Relaxed crystal structures

ZrCuSiP (P4/nmm), relaxed in r2SCAN+rVV10:
{"group": "P4/nmm", "origin": 2, "cell": {"a": 3.571, "c": 9.475}, "sites": [["Zr", "2c", 0.25, 0.25, 0.2709], ["Cu", "2a", 0.75, 0.25, 0], ["P", "2c", 0.25, 0.25, 0.8309], ["Si", "2b", 0.75, 0.25, 0.5]]}

UMnPO (P4/nmm), relaxed in r2SCAN+rVV10:
{"group": "P4/nmm", "origin": 2, "cell": {"a": 3.846, "c": 8.327}, "sites": [["U", "2c", 0.25, 0.25, 0.341], ["Mn", "2a", 0.75, 0.25, 0], ["P", "2c", 0.25, 0.25, 0.83], ["O", "2b", 0.75, 0.25, 0.5]]}

Mn2NiP (P4/nmm), relaxed in r2SCAN+rVV10:
{"group": "P4/nmm", "origin": 2, "cell": {"a": 3.577, "c": 7.177}, "sites": [["Mn", "2c", 0.25, 0.25, 0.2531], ["Mn", "2a", 0.75, 0.25, 0], ["P", "2c", 0.25, 0.25, 0.7399], ["Ni", "2b", 0.75, 0.25, 0.5]]}

Mn2NiP (P4/nmm), no spin, relaxed in r2SCAN+rVV10:
{"group": "P4/nmm", "origin": 2, "cell": {"a": 3.419, "c": 7.042}, "sites": [["Mn", "2c", 0.25, 0.25, 0.2411], ["Mn", "2a", 0.75, 0.25, 0], ["P", "2c", 0.25, 0.25, 0.75], ["Ni", "2b", 0.75, 0.25, 0.5]]}

ThMnPO (P4/nmm), relaxed in r2SCAN+rVV10:
{"group": "P4/nmm", "origin": 2, "cell": {"a": 3.896, "c": 8.507}, "sites": [["Th", "2c", 0.25, 0.25, 0.3389], ["Mn", "2a", 0.75, 0.25, 0], ["P", "2c", 0.25, 0.25, 0.8299], ["O", "2b", 0.75, 0.25, 0.5]]}

ThTiPO (P4/nmm), relaxed in r2SCAN+rVV10:
{"group": "P4/nmm", "origin": 2, "cell": {"a": 3.896, "c": 8.94}, "sites": [["Th", "2c", 0.25, 0.25, 0.3473], ["Ti", "2a", 0.75, 0.25, 0], ["P", "2c", 0.25, 0.25, 0.8131], ["O", "2b", 0.75, 0.25, 0.5]]}
